Relaxed structures: amorphous SiO2/HfO2 with an oxide layer of 75% Sr and 25% Yb

Each slab has the added oxide between SiO2 below and HfO2 above. Learned potentials melted, quenched and relaxed it. DFT then relaxed only its middle, for up to 12 steps.

A slab (Hf24O105Si24Sr6Yb2), relaxed in r2SCAN:
161
Lattice="10.5 0 0 0 10.5 0 0 0 29" pbc="T T F"
O 5.676 0.878 5.267
O 5.989 3.707 5.399
O 4.788 8.552 5.483
O 7.83 5.786 5.675
O 5.156 6.067 6.029
Si 5.959 2.256 6.149
O -0.001 6.681 6.122
Si 5.198 10.013 6.086
Si 6.423 5.077 6.175
O 2.629 6.923 6.161
Si 4.192 7.309 6.389
O 2.158 2.069 6.543
O 1.403 4.589 6.538
Si 8.938 6.659 6.529
O 8.448 8.192 6.522
O 8.978 0.225 6.757
O 7.445 2.252 6.772
O 3.774 10.405 6.755
Si 1.363 6.176 6.862
O 10.113 2.678 7.065
O 6.44 9.789 7.107
O 4.737 2.256 7.249
Si 1.163 3.161 7.225
Si 3.377 1.341 7.339
Si 8.029 9.513 7.315
Si 8.837 1.728 7.37
O 6.666 4.734 7.769
O 8.926 6.031 8.04
O 4.245 7.67 7.987
O 1.363 6.406 8.49
O 6.693 7.176 8.61
Si 7.486 5.762 8.723
O 2.813 1.052 8.836
O 1.645 3.34 8.781
O 1.378 8.983 8.84
O 8.263 9.516 8.925
O 8.643 1.626 8.977
Si 5.213 7.354 9.227
Si 1.241 7.522 9.638
Si 1.802 10.395 9.551
Si 9.053 0.233 9.821
O 0.229 0.405 9.924
O 4.77 5.998 9.972
O 7.824 5.024 10.109
O 5.103 8.602 10.307
O 5.385 2.609 10.429
Si 1.578 3.709 10.392
O 2.735 7.506 10.412
Yb 7.404 2.891 10.59
O 0.028 7.165 10.587
O 2.295 5.132 10.787
O 2.677 9.96 10.853
O 2.695 2.705 11.129
O 0.127 3.584 11.056
O 8.345 0.615 11.209
Si 3.61 5.998 11.152
Si 3.721 8.715 11.262
Si 4.263 2.888 11.536
Yb 9.114 6.056 11.83
O 4.498 4.575 12.004
O 6.869 6.306 12.348
O 3.94 7.225 12.263
O 7.109 3.711 12.453
Sr 6.75 8.84 12.481
Sr 0.086 1.586 12.63
O 8.97 8.043 12.575
O 4.339 9.651 12.581
O 4.486 1.892 12.807
Si 6.099 4.949 12.815
O 0.542 9.764 12.966
Si 4.506 0.475 13.594
Si 9.795 8.998 13.575
O 9.531 5.62 13.942
O 1.622 6.134 13.957
Sr 2.396 8.476 14.023
O 8.716 10.083 14.195
O 5.914 0.181 14.32
O 5.645 5.01 14.331
O 3.164 0.365 14.528
Si 0.258 6.359 14.74
O 0.975 1.963 14.784
O 10.363 8.037 14.813
Si 2.367 1.521 15.433
Sr 3.446 5.123 15.357
Sr 7.592 5.784 15.476
O 3.458 2.681 15.663
Hf 7.412 10.151 15.665
O 3.29 7.477 15.85
O 7.003 8.246 15.759
O 0.315 6.203 16.355
O 7.922 1.326 16.73
Sr 10.29 2.646 16.939
O 2.1 1.029 16.994
O 8.252 4.071 17.337
O 8.637 9.342 17.397
O 1.874 3.903 17.452
O 5.136 3.967 17.502
O 5.279 6.678 17.498
O 5.238 9.28 17.532
O 5.162 1.448 17.551
O 8.508 6.763 17.552
Hf 10.286 7.834 17.63
Hf 3.6 7.956 17.642
O 1.595 8.83 17.572
Hf 3.475 2.618 17.793
Hf 6.792 2.643 17.837
Hf 6.848 7.889 17.908
O 10.419 1.026 18.759
O 3.165 6.323 18.783
Hf 1.627 10.404 18.912
Hf 1.568 5.032 19.043
Hf 8.628 5.232 18.992
Hf 5.117 5.295 19.02
O 0.055 6.403 18.968
Hf 8.717 0.041 19.058
Hf 5.114 0.084 19.063
O 3.271 1.149 19.229
O 7.016 1.186 19.245
O 6.877 6.373 19.35
O 10.302 3.936 19.444
O 10.294 9.066 19.439
O 3.432 9.16 19.449
O 3.436 3.874 19.509
O 6.862 3.87 19.497
O 6.917 9.16 19.494
O 1.63 5.031 21.119
O 5.128 5.034 21.119
O 8.621 5.035 21.12
O 1.629 10.281 21.12
O 5.129 10.284 21.121
O 8.622 10.286 21.121
O 1.634 2.505 21.311
O 5.134 2.507 21.317
O 8.633 2.509 21.317
O 1.635 7.755 21.312
O 5.135 7.758 21.317
O 8.632 7.76 21.317
Hf 3.383 3.622 21.604
Hf 6.882 3.625 21.606
Hf 10.384 3.621 21.603
Hf 3.385 8.872 21.605
Hf 6.882 8.875 21.608
Hf 10.384 8.871 21.604
Hf 1.634 1.036 22.703
Hf 5.133 1.037 22.706
Hf 8.633 1.039 22.706
Hf 1.634 6.285 22.702
Hf 5.134 6.285 22.705
Hf 8.633 6.288 22.705
O 3.381 2.184 23.131
O 6.885 2.187 23.132
O 10.386 2.183 23.13
O 3.383 4.991 23.075
O 6.878 4.995 23.078
O 10.38 4.992 23.072
O 3.383 7.433 23.131
O 6.885 7.436 23.133
O 10.386 7.433 23.129
O 3.384 10.242 23.076
O 6.879 10.245 23.081
O 10.38 10.242 23.073

A slab (Hf24O105Si24Sr6Yb2), relaxed in r2SCAN:
161
Lattice="10.5 0 0 0 10.5 0 0 0 29" pbc="T T F"
O 1.223 1.496 5.412
O 0.797 4.043 5.405
O 8.543 4.627 5.381
O 10.306 6.548 5.403
O 5.775 4.204 5.642
O 3.434 2.932 5.696
O 0.224 9.252 5.741
Si 10.056 5 5.885
Si 1.808 2.898 6.021
Si 1.114 0.074 6.193
Si 7.151 4.893 6.205
O 6.842 6.506 6.237
O 2.092 7.518 6.233
O 2.669 10.062 6.247
Si 0.482 7.724 6.285
O 4.549 8.046 6.543
Si 4.738 3.371 6.599
Si 3.081 8.616 6.881
Si 5.918 7.465 7.174
O 5.706 2.26 7.369
O 10.038 4.964 7.516
O 0.391 0.531 7.561
O 8.363 1.619 7.746
O 1.788 3.089 7.658
O 7.397 4.171 7.652
O 6.677 8.809 7.656
O 4.088 4.281 7.795
O 0.072 7.45 7.861
Si 7.131 2.637 8.136
Si 9.507 0.617 8.369
O 2.691 8.867 8.446
Si 2.647 4.184 8.531
O 1.87 5.605 8.52
Si 0.286 5.98 8.541
O 5.611 6.534 8.466
O 8.942 9.605 8.473
Si 7.537 9.067 9.001
O 7.216 2.818 9.726
O 9.917 1.144 9.824
O 4.336 10.179 9.848
O 6.933 10.374 9.826
O 7.382 7.716 9.901
Si 3.575 8.749 9.919
O 10.074 5.996 9.952
O 2.559 3.826 10.127
Si 5.995 6.549 10.092
O 5.527 4.832 10.218
O 4.689 7.575 10.421
Sr 0.382 9.067 10.424
Si 5.588 0.341 10.675
O 5.22 1.977 10.83
Si 6.096 3.387 10.76
O 2.509 8.462 11.067
O 1.643 0.672 11.169
Si 0.25 1.404 11.209
O 0.416 2.991 11.53
Si 1.72 3.941 11.528
Si 10.096 6.12 11.588
O 6.562 6.379 11.772
O 1.115 5.447 11.888
O 9.925 7.62 12.025
O 5.594 10.215 12.131
O 9.77 0.586 12.234
O 6.746 3.744 12.211
O 8.964 5.146 12.225
Sr 3.46 6.614 12.433
Si 7.365 5.198 12.634
O 2.808 3.721 12.696
Sr 3.36 0.513 12.967
Sr 7.128 8.6 12.975
Si 9.912 0.197 13.826
O 0.853 9.876 13.981
O 4.39 5.121 14.241
O 7.324 5.576 14.191
O 2.74 8.015 14.232
Si 3.438 3.794 14.26
O 8.685 9.804 14.294
O 4.161 2.388 14.466
O 9.982 1.6 14.636
Si 1.3 8.53 14.846
O 4.609 10.279 14.884
O 5.804 7.736 14.961
O 0.109 7.521 15.142
O 2.199 4.024 15.29
Sr 10.11 5.102 15.372
Hf 5.802 5.759 15.649
Hf 4.179 8.612 15.739
Yb 5.104 1.439 16.175
O 1.992 9.124 16.247
O 8.341 3.619 16.305
Hf 9.183 1.853 16.434
O 5.775 3.864 16.376
Sr 8.597 8.685 16.424
O 7.522 0.648 16.838
O 4.335 6.608 16.888
O 0.274 2.871 17.163
O 3.351 1.865 17.279
Hf 2.043 3.694 17.315
O 7.219 6.058 17.285
O 0.961 5.428 17.436
O 4.506 9.74 17.387
O 10.449 0.372 17.452
Hf 7.035 3.872 17.903
Hf 1.254 9.516 18.041
O 10.411 8.132 18.23
O 3.848 4.164 18.338
O 5.866 2.236 18.448
O 8.456 2.433 18.578
O 7.574 8.858 18.579
O 2.606 7.907 18.775
Hf 7.412 0.535 18.894
Hf 4.009 6.096 18.861
Hf 0.524 6.45 19.064
Hf 7.293 6.991 19.14
Yb 10.491 1.906 19.183
Hf 3.864 2.271 19.156
O 1.939 2.8 19.244
Hf 4.145 9.206 19.21
O 5.35 7.652 19.301
O 2.405 0.003 19.496
O 5.961 5.235 19.487
O 9.14 5.797 19.513
O 5.568 0.068 19.706
O 9.204 0.214 19.726
O 2.22 5.555 19.729
O 0.444 1.455 21.257
O 3.951 1.451 21.252
O 7.456 1.452 21.252
O 0.454 6.707 21.266
O 3.96 6.706 21.257
O 7.455 6.704 21.261
O 3.954 4.178 21.442
O 0.451 4.181 21.455
O 7.454 4.177 21.451
O 0.449 9.426 21.458
O 3.95 9.426 21.451
O 7.454 9.424 21.453
Hf 2.2 0.043 21.74
Hf 5.703 0.04 21.734
Hf 9.2 0.044 21.741
Hf 2.205 5.297 21.741
Hf 5.704 5.295 21.739
Hf 9.202 5.296 21.747
Hf 0.45 2.708 22.841
Hf 3.952 2.708 22.833
Hf 7.451 2.704 22.838
Hf 3.953 7.957 22.844
Hf 7.452 7.956 22.847
Hf 0.451 7.96 22.851
O 2.2 1.416 23.208
O 5.703 1.412 23.203
O 9.198 1.413 23.214
O 2.21 6.665 23.216
O 5.703 6.662 23.217
O 9.201 6.664 23.223
O 2.205 3.857 23.263
O 5.699 3.854 23.264
O 9.2 3.855 23.271
O 2.201 9.108 23.271
O 5.702 9.106 23.267
O 9.2 9.107 23.275

A slab (Hf24O105Si24Sr6Yb2), relaxed in r2SCAN:
161
Lattice="10.5 0 0 0 10.5 0 0 0 29" pbc="T T F"
O 5.078 5.465 5.222
O 4.267 8.167 5.169
O 4.216 2.88 5.297
O 3.462 0.288 5.412
O 9.48 2.924 5.609
O 1.594 2.156 5.691
O 6.843 3.628 5.661
Si 5.203 6.975 5.848
O 1.657 8.867 5.808
Si 5.261 3.991 5.922
Si 3.259 9.254 5.919
O 10.28 0.239 6.044
Si 3.172 1.799 5.968
O 6.788 7.422 5.95
O 8.656 5.58 6.131
Si 0.085 1.847 6.24
Si 8.335 3.964 6.236
O 9.494 8.159 6.18
Si 0.212 9.227 6.531
Si 8.275 7.118 6.612
O 4.516 6.729 7.288
O 4.916 3.97 7.534
O 3.715 9.208 7.489
O 3.427 1.845 7.579
O 0.013 2.103 7.842
O 8.313 3.641 7.816
O 0.502 9.185 8.15
O 8.092 7.309 8.232
Si 3.869 7.798 8.287
Si 4.4 2.756 8.508
Si 9.313 2.744 8.71
O 2.362 7.375 8.715
O 5.733 1.923 8.903
O 10.014 6.113 9.076
O 8.333 1.504 9.244
Si 1.363 8.505 9.368
Si 8.632 6.912 9.656
O 4.709 7.82 9.682
O 3.659 3.265 9.805
Si 6.956 1.972 9.993
O 9.673 3.494 10.103
O 1.847 5.094 10.217
Si 0.519 5.983 10.329
O 2.082 9.64 10.332
O 7.791 5.711 10.391
O 7.158 3.439 10.644
O 0.813 7.562 10.575
O 8.725 8.186 10.566
Si 3.094 4.315 10.876
Si 8.657 4.454 11.077
O 4.303 5.465 11.054
Si 4.522 7.127 11.139
O 6.815 0.983 11.342
O 10.085 5.402 11.502
O 3.224 7.764 11.91
Si 2.425 9.225 11.904
O 5.792 7.221 12.104
Sr 8.882 9.77 12.071
O 2.771 3.556 12.224
Yb 6.207 4.956 12.372
O 8.215 4.417 12.666
O 0.932 9.07 12.671
O 3.393 10.17 12.74
Si 6.868 1.619 12.889
O 5.877 2.87 13.032
O 8.539 1.713 13.168
Sr 0.665 4.248 13.291
Sr 3.71 1.846 13.724
O 0.827 6.513 13.836
O 6.401 0.422 13.927
Si 0.517 8.05 13.902
Sr 5.055 8.491 14.057
O 9.397 8.302 14.213
O 5.23 5.585 14.302
Si 9.048 1.978 14.752
O 2.559 4.512 14.925
O 10.192 3.002 15.113
O 1.304 8.6 15.212
Si 4.069 4.976 15.304
O 9.359 0.463 15.354
O 7.6 2.372 15.448
O 2.011 0.875 15.457
O 8.13 6.325 15.612
Si 8.536 7.873 15.626
O 7.276 8.916 15.568
O 4.791 3.635 15.89
Hf 7.038 0.373 15.99
Yb 6.97 4.496 15.993
Sr 1.078 6.234 16.245
Hf 0.732 10.246 16.224
O 3.75 6.197 16.431
O 5.148 0.089 16.524
Sr 2.352 2.858 16.757
O 9.584 8.267 16.895
O 5.978 5.175 17.732
O 2.075 9.368 17.674
O 0.246 1.09 17.796
O 7.824 1.099 17.766
O 8.192 4.072 17.756
O 0.401 4.25 17.767
Hf 3.981 10.152 18.073
Hf 9.617 2.762 18.24
O 7.339 7.92 18.242
Hf 4.303 5.978 18.382
O 2.996 1.322 18.543
O 3 4.41 18.547
O 4.251 8.08 18.578
O 0.578 6.749 18.891
Hf 9.218 8.031 18.976
Hf 7.055 4.661 19.374
Hf 1.978 8.158 19.449
O 5.564 10.23 19.373
Hf 1.357 0.767 19.514
Hf 6.922 1.245 19.523
O 5.969 2.929 19.498
Hf 1.35 4.785 19.474
O 0.325 9.374 19.599
O 0.721 2.75 19.746
Hf 6.203 8.252 19.707
O 5.701 6.255 19.913
O 8.509 2.705 19.965
O 8.531 6.289 19.97
O 2.867 6.356 20.013
O 8.153 9.585 20.008
O 2.943 9.852 20.07
O 1.868 1.04 21.604
O 7.118 1.037 21.605
O 1.868 4.538 21.606
O 7.116 4.539 21.606
O 1.868 8.039 21.603
O 7.118 8.035 21.604
O 4.396 1.04 21.805
O 9.648 1.036 21.804
O 4.396 4.542 21.804
O 9.646 4.534 21.805
O 4.397 8.04 21.802
O 9.646 8.037 21.802
Hf 3.285 2.79 22.089
Hf 8.535 2.785 22.09
Hf 3.285 6.291 22.089
Hf 8.536 6.286 22.089
Hf 3.285 9.788 22.089
Hf 8.536 9.787 22.089
Hf 0.624 1.035 23.192
Hf 5.871 1.038 23.191
Hf 0.622 4.534 23.192
Hf 5.87 4.539 23.192
Hf 0.621 8.035 23.19
Hf 5.873 8.037 23.191
O 1.919 2.787 23.562
O 4.725 2.791 23.617
O 7.166 2.787 23.561
O 9.978 2.784 23.617
O 1.919 6.289 23.563
O 4.728 6.292 23.616
O 7.17 6.29 23.563
O 9.979 6.285 23.614
O 1.919 9.787 23.562
O 4.727 9.788 23.616
O 7.168 9.79 23.561
O 9.978 9.785 23.616

A slab (Hf24O105Si24Sr6Yb2), relaxed in r2SCAN:
161
Lattice="10.5 0 0 0 10.5 0 0 0 29" pbc="T T F"
O 6.141 0.869 5.178
O 4.824 8.987 5.299
O 6.362 3.542 5.405
O 5.346 5.989 5.357
O 8.602 1.873 5.465
O 3.577 0.885 5.799
Si 7.016 2.098 5.805
Si 4.957 0.007 5.907
O 0.947 1.643 5.939
O 10.083 3.88 5.928
O 1.465 5.712 6.033
O 9.335 6.486 5.989
Si 5.143 7.518 5.966
Si 9.977 2.309 6.274
Si 5.979 4.816 6.335
O 6.708 7.78 6.447
Si 10.425 5.354 6.485
Si 2.174 0.802 6.619
O 1.809 9.721 6.591
O 3.753 7.246 6.83
Si 7.979 6.825 6.865
O 7.331 5.355 7.054
Si 2.366 6.455 7.184
O 6.782 2.084 7.418
O 5.356 10.391 7.504
O 5.014 4.557 7.615
O 1.222 7.476 7.729
O 9.706 1.882 7.821
Si 1.21 9.049 7.939
O 10.347 5.186 8.1
O 2.41 1.189 8.215
O 8.545 7.534 8.184
O 10.334 9.829 8.214
Si 6.513 0.741 8.275
O 2.702 5.34 8.311
O 7.905 10.429 8.294
Si 9.359 0.531 8.655
Si 4.13 4.897 8.932
O 2.112 9.422 9.276
O 4.775 6.268 9.546
Si 2.467 0.457 9.668
O 6.097 1.332 9.691
Si 10.252 4.998 9.687
Si 8.481 7.253 9.812
O 8.833 5.648 10.1
O 9.385 1.005 10.201
O 10.387 3.471 10.233
O 3.979 3.876 10.205
O 0.912 5.864 10.376
O 6.96 7.273 10.421
O 3.822 0.444 10.552
O 1.438 1.296 10.619
O 9.327 8.214 10.72
Si 10.496 1.993 10.851
Si 5.568 6.681 10.883
Si 5.314 0.908 11.018
O 6.212 10.148 11.613
Si 4.059 4.55 11.719
O 3.08 5.86 11.726
O 5.541 5.321 11.848
Si 1.542 6.356 11.763
O 4.912 7.836 11.827
O 1.448 7.937 12.02
O 5.379 1.997 12.167
O 10.109 2.015 12.439
Si 5.599 9.057 12.658
O 0.773 5.695 13.028
Sr 9.283 7.653 12.976
O 3.705 3.861 13.109
Sr 7.51 1.578 13.329
O 4.335 9.78 13.412
Yb 2.323 9.003 13.502
O 1.494 0.449 13.599
O 6.709 8.602 13.738
Si 0.264 1.464 13.882
Sr 3.637 1.671 13.885
O 8.797 5.428 14.192
O 9.508 0.775 14.633
O 0.857 2.783 14.63
Sr 4.524 5.598 14.561
Yb 0.434 4.799 14.81
O 3.347 7.654 14.919
O 0.625 8.319 15.026
O 5.743 1.07 15.19
O 7.398 3.346 15.324
Si 7.983 4.878 15.453
Sr 5.314 9.183 15.716
O 6.752 5.799 16.04
O 2.074 5.623 16.195
Hf 1.93 7.857 16.285
O 2.986 9.773 16.29
O 4.979 4.006 16.507
O 9.305 4.733 16.501
Hf 6.126 2.308 16.567
Sr 9.661 10.374 16.858
O 7.634 1.289 17.582
O 0.921 1.307 17.826
O 4.306 1.478 17.754
O 4.209 6.696 17.763
Hf 5.791 5.247 17.873
O 0.637 6.642 17.938
Hf 2.638 0.198 17.969
O 1.198 9.106 17.963
Hf 2.485 5.418 18.173
O 7.762 5.991 18.334
Hf 9.653 5.18 18.389
O 6.357 3.416 18.668
O 1.05 4.151 18.718
O 6.138 8.613 18.72
O 3.952 4.319 18.966
O 9.224 8.762 18.979
O 9.219 3.46 19.245
O 3.383 9.468 19.325
Hf 7.762 2.032 19.395
Hf 0.572 2.334 19.449
Hf 0.519 7.965 19.448
Hf 4.435 2.463 19.479
Hf 7.66 7.625 19.479
Hf 4.406 7.841 19.481
O 2.468 6.721 19.835
O 2.538 1.59 19.884
O 9.518 1.093 19.992
O 5.897 6.396 20.009
O 9.604 6.462 20.032
O 5.99 1.261 20.055
O 0.751 2.455 21.612
O 4.245 2.458 21.61
O 7.753 2.455 21.609
O 0.75 7.705 21.607
O 4.245 7.707 21.607
O 7.753 7.705 21.604
O 0.756 5.177 21.803
O 4.253 5.181 21.802
O 7.755 5.179 21.797
O 0.754 10.428 21.802
O 4.253 10.432 21.801
O 7.754 10.43 21.803
Hf 2.503 1.049 22.095
Hf 6.005 1.047 22.093
Hf 9.505 1.047 22.094
Hf 2.503 6.298 22.093
Hf 6.005 6.297 22.088
Hf 9.506 6.296 22.09
Hf 0.754 3.712 23.196
Hf 4.253 3.715 23.193
Hf 7.755 3.713 23.189
Hf 0.753 8.96 23.192
Hf 4.253 8.964 23.191
Hf 7.754 8.959 23.19
O 2.502 2.422 23.566
O 6.003 2.422 23.561
O 9.504 2.42 23.565
O 2.506 4.864 23.623
O 6.007 4.863 23.617
O 9.503 4.862 23.619
O 2.501 7.671 23.562
O 6.004 7.671 23.556
O 9.503 7.668 23.559
O 2.505 10.113 23.621
O 6.003 10.111 23.62
O 9.504 10.11 23.621

A slab (Hf24O105Si24Sr6Yb2), relaxed in r2SCAN:
161
Lattice="10.5 0 0 0 10.5 0 0 0 29" pbc="T T F"
O 1.266 4.502 5.189
O 0.423 7.21 5.298
O 9.204 5.132 5.366
O 2.024 1.841 5.515
O 6.231 4.824 5.554
O 7.524 7.031 5.623
O 1.295 9.807 5.583
O 9.134 9.117 5.737
O 6.347 9.361 5.704
Si 0.225 5.643 5.754
O 3.734 3.728 5.898
Si 2.143 3.384 6.018
Si 7.704 5.474 5.961
Si 0.193 8.676 6.023
O 3.873 10.435 6.106
Si 2.305 0.413 6.248
Si 7.675 8.526 6.184
Si 4.957 4.532 6.583
Si 5.14 9.681 6.779
O 4.251 5.845 7.221
O 0.579 5.734 7.348
O 7.866 5.01 7.509
O 4.654 8.32 7.519
O 1.551 3.405 7.56
O 0.396 8.59 7.614
O 2.048 0.667 7.832
O 5.615 3.677 7.8
O 7.579 8.41 7.81
O 5.914 10.472 7.981
O 7.849 2.363 8.249
Si 7.139 3.821 8.329
Si 4.088 7.032 8.309
Si 1.022 4.642 8.472
O 2.556 7.418 8.659
Si 7.001 9.549 8.804
Si 1.189 8.236 8.962
O 8.245 10.491 9.228
Si 1.891 0.656 9.441
O 2.288 5.038 9.435
O 4.925 6.512 9.549
Si 7.874 1.509 9.622
O 10.44 4.049 9.556
O 0.234 7.215 9.753
O 1.553 9.576 9.832
O 7.234 4.402 9.867
O 0.715 1.599 9.959
O 6.439 8.902 10.186
O 3.17 1.092 10.343
O 6.436 1.561 10.357
O 8.881 2.157 10.636
Si 10.352 2.789 10.662
Si 2.335 4.884 11.049
Si 4.846 6.495 11.142
Si 7.571 5.13 11.281
O 8.908 6.122 11.303
Si 10.431 6.752 11.275
O 2.45 3.355 11.459
O 6.307 6.121 11.649
O 4.411 8.008 11.6
Si 5.729 9.015 11.64
O 3.687 5.534 11.704
O 1.089 5.667 11.698
Si 3.182 1.937 11.789
Si 5.948 1.386 11.889
O 5.118 10.469 11.9
O 4.731 2.427 12.157
O 10.486 3.167 12.202
O 0.07 7.993 12.248
O 7.681 4.167 12.533
Sr 2.155 9.296 12.58
O 7.217 1.254 12.871
O 2.512 1.14 12.972
O 6.518 8.565 12.952
Sr 8.711 7.666 13.69
Yb 9.133 3.478 13.758
Si 7.547 0.705 14.427
O 3.493 9.258 14.543
O 8.761 10.142 14.522
Sr 3.646 4.611 14.651
O 9.671 5.329 14.672
Hf 5.429 8.601 14.784
O 6.144 0.059 14.941
O 7.967 2.159 15.133
O 4.248 6.901 15.161
O 1.07 7.551 15.275
O 7.015 7.504 15.395
O 4.942 3.047 15.669
Sr 3.865 0.902 15.883
O 1.517 3.99 15.984
Hf 2.818 8.018 16.133
Hf 0.35 5.785 16.177
Sr 10.093 9.539 16.472
O 4.833 9.056 16.747
Yb 6.602 2.966 16.754
O 9.482 7.068 17.143
O 2.071 9.671 17.07
Hf 7.468 6.978 17.171
O 6.957 5.034 17.424
O 2.199 6.462 17.425
O 10.02 1.374 17.487
Hf 0.955 2.787 17.565
O 10.058 4.484 17.56
O 6.055 0.899 17.809
O 2.395 1.557 17.987
O 7.585 8.835 18.084
O 5.845 7.122 18.467
Hf 5.583 9.198 18.523
O 5.392 3.405 18.751
O 3.67 8.521 19.093
Hf 2.321 10.166 19.061
O 1.156 8.467 19.247
O 8.056 2.971 19.256
Hf 5.895 5.269 19.274
Hf 9.409 1.423 19.423
Hf 9.443 4.537 19.432
Hf 2.361 6.898 19.363
O 0.241 2.971 19.493
Hf 5.966 1.72 19.556
Sr 9.393 8.083 19.671
O 4.364 0.44 19.855
O 7.818 5.769 19.935
O 0.532 5.854 19.927
O 0.557 0.362 19.956
O 7.649 0.519 20.011
O 4.056 5.778 19.954
O 2.412 4.296 21.59
O 5.916 4.288 21.593
O 9.412 4.291 21.59
O 2.407 9.542 21.59
O 5.913 9.539 21.595
O 9.404 9.542 21.593
O 2.413 1.566 21.792
O 5.913 1.563 21.799
O 9.41 1.567 21.794
O 2.41 6.819 21.776
O 5.909 6.813 21.784
O 9.408 6.816 21.78
Hf 7.661 0.45 22.087
Hf 0.659 0.452 22.079
Hf 4.16 0.452 22.086
Hf 0.659 5.701 22.068
Hf 4.158 5.699 22.074
Hf 7.66 5.697 22.074
Hf 2.413 3.038 23.176
Hf 5.914 3.034 23.18
Hf 9.414 3.037 23.178
Hf 2.409 8.283 23.169
Hf 5.91 8.28 23.174
Hf 9.409 8.281 23.172
O 0.661 4.327 23.541
O 4.16 4.326 23.546
O 7.664 4.325 23.548
O 0.655 9.572 23.544
O 4.155 9.57 23.548
O 0.663 1.886 23.607
O 4.162 1.886 23.612
O 7.664 1.884 23.615
O 0.66 7.131 23.596
O 4.157 7.131 23.6
O 7.659 7.129 23.6
O 7.658 9.569 23.553

A slab (Hf24O105Si24Sr6Yb2), relaxed in r2SCAN:
161
Lattice="10.5 0 0 0 10.5 0 0 0 29" pbc="T T F"
O 4.432 2.27 5.146
O 1.666 3.479 5.263
O 6.175 0.134 5.431
O 9.395 3.806 5.49
O 7.003 2.709 5.564
O 8.606 9.774 5.815
Si 5.783 1.675 5.873
Si 3.135 2.977 5.879
O 7.207 5.324 6.106
O 6.801 7.912 6.088
O 0.163 8.031 6.138
Si 0.353 3.848 6.214
Si 7.929 3.869 6.216
Si 7.053 9.508 6.257
O 0.58 0.2 6.371
O 3.737 4.37 6.444
O 2.503 6.864 6.59
Si 10.016 9.482 6.554
O 0.433 5.36 6.831
O 2.725 1.775 6.884
Si 6.63 6.561 6.993
Si 0.928 6.899 7.044
Si 3.577 5.791 7.19
O 5.041 6.431 7.281
Si 1.262 1.297 7.374
O 0.365 2.667 7.361
O 5.627 1.62 7.507
O 8.175 3.65 7.803
O 6.676 9.743 7.83
O 9.646 9.429 8.122
O 7.392 6.573 8.437
Si 6.426 0.661 8.565
O 2.892 5.455 8.621
O 0.65 7.372 8.599
O 1.536 0.612 8.803
O 7.923 1.244 8.828
Si 7.763 2.874 9.174
Si 10.229 8.512 9.287
O 6.139 3.071 9.516
O 5.397 0.326 9.704
Si 7.512 7.043 9.991
O 9.038 7.79 10.135
Si 1.473 0.159 10.341
Si 3.188 5.554 10.275
O 0.695 9.195 10.377
O 8.513 3.338 10.501
O 6.26 7.846 10.513
O 4.05 4.188 10.742
O 4.05 6.833 10.782
O 3.02 10.362 10.825
Si 5.346 3.219 10.932
O 7.945 5.799 10.944
O 1.724 5.423 10.97
Si 4.583 0.258 11.054
O 0.817 1.07 11.414
O 4.708 1.819 11.619
Yb 10.373 6.299 11.555
Si 8.053 4.376 11.837
Si 4.996 7.829 11.804
O 5.175 9.57 11.938
O 6.49 3.662 11.976
Sr 1.246 3.18 12.254
O 9.685 4.479 12.268
O 6.185 7.266 12.893
O 3.85 7.934 13.083
O 0.793 7.173 13.204
Sr 2.017 9.806 13.313
O 7.676 5.032 13.438
O 8.797 7.341 13.473
Si 7.37 6.577 13.747
O 1.992 1.588 14.043
Si 10.188 7.75 14.28
O 10.461 9.31 14.41
Sr 4.821 2.412 14.517
O 1.142 4.001 14.604
Yb 5.198 8.431 14.709
O 4.462 4.884 14.814
Sr 2.38 6.081 14.864
O 5.068 0.078 15.162
O 7.28 9.375 15.203
Si 1.597 2.574 15.288
O 6.802 6.708 15.268
Sr 9.275 4.375 15.665
O 10.361 6.946 15.683
O 6.907 3.732 16.042
O 3.662 7.843 16.042
O 0.211 2.172 16.144
O 3.019 2.694 16.085
Si 6.391 10.374 16.121
Hf 5.687 5.231 16.192
Sr 9.438 10.444 16.178
O 7.349 1.107 16.562
O 5.953 9.417 17.412
O 5.053 1.401 17.737
O 5.003 3.982 17.705
O 8.791 5.963 17.741
O 1.796 6.304 17.659
O 5.355 6.626 17.829
Hf 10.394 7.315 17.824
O 8.943 8.669 17.834
O 1.851 1.145 17.88
Hf 6.758 2.586 17.942
O 8.803 3.14 17.982
O 1.657 3.725 17.953
Hf 3.24 7.743 17.979
Hf 3.404 2.558 18.123
O 1.332 8.793 18.197
Hf 0.172 2.458 18.34
Hf 7.14 7.935 18.369
O 3.667 9.324 19.094
Hf 5.388 0.013 19.338
O 6.856 4.042 19.409
Hf 8.691 4.884 19.433
Hf 1.744 5.116 19.406
Hf 5.177 5.223 19.414
Hf 1.88 10.41 19.386
O 3.491 4.016 19.645
O 6.797 1.427 19.656
O -0.001 3.961 19.735
O 0.013 6.534 19.706
O 3.448 6.562 19.729
O 0.161 1.09 19.766
O 3.489 1.254 19.832
O 7.07 6.462 19.812
O 6.69 9.077 19.779
O 1.735 0.097 21.463
O 5.237 0.101 21.463
O 8.743 0.096 21.464
O 1.734 5.347 21.464
O 5.233 5.349 21.462
O 8.743 5.348 21.464
O 1.735 2.625 21.659
O 5.231 2.628 21.656
O 8.732 2.625 21.661
O 1.731 7.875 21.663
O 5.231 7.877 21.66
O 8.729 7.874 21.662
Hf 3.482 1.513 21.947
Hf 6.981 1.515 21.948
Hf 10.483 1.512 21.947
Hf 3.48 6.764 21.949
Hf 6.979 6.764 21.95
Hf 10.48 6.762 21.95
Hf 1.734 4.098 23.048
Hf 5.232 4.099 23.047
Hf 8.735 4.099 23.048
Hf 1.732 9.349 23.049
Hf 5.232 9.35 23.048
Hf 8.732 9.348 23.049
O 3.482 0.144 23.419
O 6.984 0.144 23.418
O 10.484 0.142 23.421
O 3.482 5.395 23.421
O 6.983 5.393 23.419
O 10.484 5.393 23.423
O 3.484 2.953 23.473
O 6.98 2.954 23.472
O 10.484 2.952 23.471
O 3.482 8.204 23.474
O 6.978 8.203 23.476
O 10.479 8.202 23.473
